Relaxed surfaces of C2Hf2NTa (P63mc)

Miller indices refer to the conventional cell with roughly a = 3.2 Å, c = 31.6 Å. A slab's termination, or an adsorbate's site, needn't be the most stable one. Unless it was free, the lattice is the bulk crystal's, which may come from another functional.

A (10-18) slab (40 C, 40 Hf, 20 N and 20 Ta atoms), relaxed in r2SCAN with the first 44 atoms held:
120
Lattice="3.2035 0 0 0 38.6284 0 0 0 27.0673" pbc="T T F"
Hf 1.602 9.087 11.941
C 0 1.182 12.041
Ta 1.602 5.918 11.976
C 0 7.537 11.983
N 0 10.747 11.976
Hf 1.602 12.409 12.013
C 0 13.998 11.999
Hf 1.602 15.604 11.996
N 0 17.259 12.028
Hf 1.602 18.875 12.033
C 0 20.497 12.041
Ta 1.602 22.076 12.02
C 0 23.62 11.974
Ta 1.602 25.232 11.976
N 0 30.061 11.976
Hf 1.602 34.918 11.996
C 1.602 3.775 12.731
Hf 0 27.87 12.698
C 1.602 32.78 12.755
Hf 0 37.658 12.79
Ta 1.602 1.699 13.534
C 0 25.788 13.496
Hf 1.602 30.661 13.527
N 0 35.51 13.542
Ta 0 4.324 14.247
Hf 0 7.493 14.212
N 1.602 9.153 14.247
C 1.602 22.026 14.245
Ta 0 23.638 14.247
N 1.602 28.467 14.247
C 1.602 5.943 14.253
Hf 0 10.815 14.284
C 1.602 12.404 14.269
Hf 0 14.01 14.267
N 1.602 15.665 14.299
Hf 0 17.281 14.303
C 1.602 18.903 14.312
Ta 0 20.482 14.291
Hf 0 33.324 14.267
C 1.602 38.217 14.312
C 0 2.181 15.002
Hf 1.602 26.276 14.969
C 0 31.186 15.026
Hf 1.602 36.064 15.06
C 0 4.181 7.677
Hf 0 2.183 8.305
Ta 1.602 4.757 8.841
C 0 28.606 9.038
N 0 0.049 9.141
Hf 1.602 33.722 9.098
C 1.602 25.158 9.606
C 1.602 2.764 9.725
C 1.602 9.056 9.658
N 1.602 12.344 9.715
C 1.602 15.635 9.666
N 1.602 18.862 9.749
C 1.602 22.075 9.737
Hf 0 36.634 9.707
Hf 0 10.687 9.799
Hf 0 14.002 9.796
Hf 0 17.217 9.832
Hf 0 20.504 9.83
Ta 0 26.794 9.822
N 1.602 31.792 9.8
Ta 0 7.521 9.86
Ta 0 23.715 9.886
Hf 1.602 29.49 10.11
C 0 5.383 10.428
C 0 34.373 10.445
Hf 1.602 0.619 10.483
Ta 0 3.354 11.241
C 1.602 27.365 11.227
Hf 0 32.173 11.234
N 1.602 37.092 11.247
C 1.602 24.197 15.738
Ta 0 0.069 15.793
N 1.602 33.933 15.846
Hf 0 28.999 15.851
Ta 1.602 2.739 16.442
Hf 1.602 5.874 16.469
Hf 1.602 9.237 16.533
Hf 1.602 12.401 16.537
Hf 1.602 15.704 16.544
Ta 1.602 18.883 16.496
C 0 20.453 16.491
Ta 1.602 22.065 16.5
N 0 26.861 16.504
C 0 36.611 16.55
C 0 4.351 16.553
N 0 7.548 16.597
C 0 10.81 16.587
N 0 14.084 16.629
C 0 17.299 16.556
Hf 1.602 31.748 16.596
C 1.602 0.598 17.215
Hf 0 24.775 17.243
C 1.602 29.588 17.353
Hf 0 34.374 17.353
N 0 32.354 17.935
C 0 22.623 18.065
Ta 1.602 37.242 18.154
Hf 1.602 27.412 18.444
Ta 0 1.173 18.584
Ta 0 17.327 18.65
Ta 0 20.361 18.585
Hf 0 4.268 18.726
Hf 0 7.579 18.728
N 1.602 25.131 18.683
Hf 0 30.134 18.749
N 1.602 5.986 18.787
Hf 0 10.817 18.767
Hf 0 14.128 18.77
C 1.602 18.922 18.828
C 1.602 2.749 18.889
C 1.602 9.18 18.862
N 1.602 12.476 18.852
C 1.602 15.73 18.862
C 0 37.909 19.308
Hf 1.602 23.213 19.353
C 0 28.228 19.511

A (10-18) slab (40 C, 40 Hf, 20 N and 20 Ta atoms), relaxed in r2SCAN with the first 32 atoms held:
120
Lattice="3.2035 0 0 0 38.6284 0 0 0 25.6464" pbc="T T F"
Hf 1.602 19.9 11.243
C 0 24.811 11.3
Hf 1.602 29.688 11.334
C 0 34.433 11.276
C 1.602 17.819 12.041
Hf 0 22.691 12.072
N 1.602 27.54 12.087
Ta 0 32.358 12.079
N 0 1.183 12.792
Hf 1.602 2.845 12.829
C 0 4.434 12.814
Hf 1.602 6.04 12.812
N 0 7.695 12.844
Hf 1.602 9.311 12.848
Ta 1.602 12.512 12.836
C 0 14.056 12.79
Ta 1.602 15.668 12.792
N 0 20.497 12.792
Hf 1.602 25.354 12.812
Ta 1.602 34.983 12.792
C 0 36.601 12.798
Hf 1.602 38.152 12.757
C 0 10.933 12.857
C 0 30.247 12.857
Hf 0 18.306 13.514
C 1.602 32.839 13.547
C 1.602 23.217 13.571
Hf 0 28.094 13.605
C 0 16.225 14.312
Hf 1.602 21.097 14.343
Ta 1.602 30.764 14.35
N 0 25.946 14.357
C 1.602 20.596 7.598
Hf 0 25.693 7.63
N 1.602 30.532 7.747
Ta 0 35.477 7.793
C 0 1.105 8.23
C 0 7.669 8.203
C 0 17.165 8.185
Hf 1.602 2.735 8.342
N 0 4.38 8.252
Hf 1.602 6.036 8.325
N 0 10.89 8.294
C 0 14.102 8.287
Hf 1.602 28.608 8.274
Hf 1.602 9.253 8.355
Hf 1.602 12.54 8.366
Ta 1.602 15.728 8.448
Ta 1.602 18.792 8.399
N 0 23.767 8.351
C 0 33.555 8.389
Ta 1.602 38.217 8.407
Hf 0 21.489 8.66
Hf 0 31.324 8.783
C 1.602 26.34 8.978
C 1.602 36.005 9.016
C 0 19.363 9.797
Hf 1.602 24.171 9.771
N 0 29.088 9.8
Ta 1.602 33.916 9.832
N 1.602 2.78 10.474
C 1.602 6.034 10.508
Hf 0 7.631 10.548
N 1.602 9.294 10.504
C 1.602 12.527 10.542
C 1.602 15.62 10.537
N 1.602 22.076 10.536
Hf 0 26.922 10.495
Ta 0 36.571 10.546
C 1.602 38.196 10.539
Hf 0 1.137 10.554
Hf 0 4.458 10.57
Hf 0 10.909 10.608
Ta 0 14.105 10.617
Ta 0 17.201 10.581
C 1.602 31.82 10.551
Ta 0 10.909 15.029
C 1.602 12.478 15.034
Ta 0 14.091 15.041
N 1.602 18.888 15.029
Ta 0 33.412 14.998
Hf 0 36.541 15.035
Hf 0 1.265 15.073
C 1.602 2.843 15.13
Hf 0 4.429 15.074
Hf 0 7.734 15.074
C 1.602 9.328 15.096
Hf 0 23.767 15.141
C 1.602 28.675 15.098
C 1.602 35.014 15.09
N 1.602 38.206 15.137
N 1.602 6.11 15.173
Hf 1.602 16.799 15.793
C 0 31.275 15.766
C 0 21.627 15.871
Hf 1.602 26.593 15.908
C 1.602 14.647 16.603
N 1.602 24.456 16.644
Ta 0 29.181 16.831
Hf 0 19.411 16.918
Ta 1.602 12.386 17.126
Ta 1.602 31.819 17.131
Ta 1.602 9.355 17.184
N 0 17.145 17.226
Hf 1.602 2.849 17.306
Hf 1.602 6.161 17.309
C 0 27.02 17.342
Hf 1.602 34.923 17.273
N 0 36.648 17.324
Hf 1.602 38.247 17.274
C 0 1.213 17.41
N 0 4.509 17.389
C 0 7.758 17.398
C 0 10.948 17.366
Hf 1.602 22.109 17.388
C 0 33.413 17.431
Hf 0 15.229 17.896
C 1.602 29.949 17.906
C 1.602 20.166 18.01
Hf 0 25.044 18.008

A (0001) slab (16 C, 16 Hf, 8 N and 8 Ta atoms), relaxed in r2SCAN with the first 34 atoms held:
48
Lattice="3.2035 0 0 0 5.5486 0 0 0 46.6159" pbc="T T F"
C 1.602 0.925 12.676
C 0 3.699 12.676
Ta 0 0 13.996
Ta 1.602 2.774 13.996
C 1.602 0.925 15.325
C 0 3.699 15.325
Hf 0 1.85 16.57
Hf 1.602 4.624 16.57
N 0 0 17.949
N 1.602 2.774 17.949
Hf 1.602 0.925 19.33
Hf 0 3.699 19.33
C 0 1.85 20.622
C 1.602 4.624 20.622
Hf 0 0 21.935
Hf 1.602 2.774 21.935
N 1.602 0.925 23.308
N 0 3.699 23.308
Hf 0 1.85 24.633
Hf 1.602 4.624 24.633
C 0 0 25.966
C 1.602 2.774 25.966
Ta 1.602 0.925 27.246
Ta 0 3.699 27.246
C 0 1.85 28.484
C 1.602 4.624 28.484
Ta 0 0 29.804
Ta 1.602 2.774 29.804
C 0 1.85 31.133
C 1.602 4.624 31.133
Hf 1.602 0.925 32.378
Hf 0 3.699 32.378
N 0 0 33.757
N 1.602 2.774 33.757
N 1.602 4.675 7.781
Hf 0 3.769 8.677
Hf 1.602 0.858 8.812
C 0 0.002 10.143
C 1.602 2.766 10.176
Ta 0 1.86 11.437
Ta 1.602 4.593 11.449
Hf 0 1.856 35.135
Hf 1.602 4.605 35.181
C 1.602 0.916 36.436
C 0 3.697 36.386
Hf 0 0.055 37.79
Hf 1.602 2.69 37.875
N 0 1.798 38.797
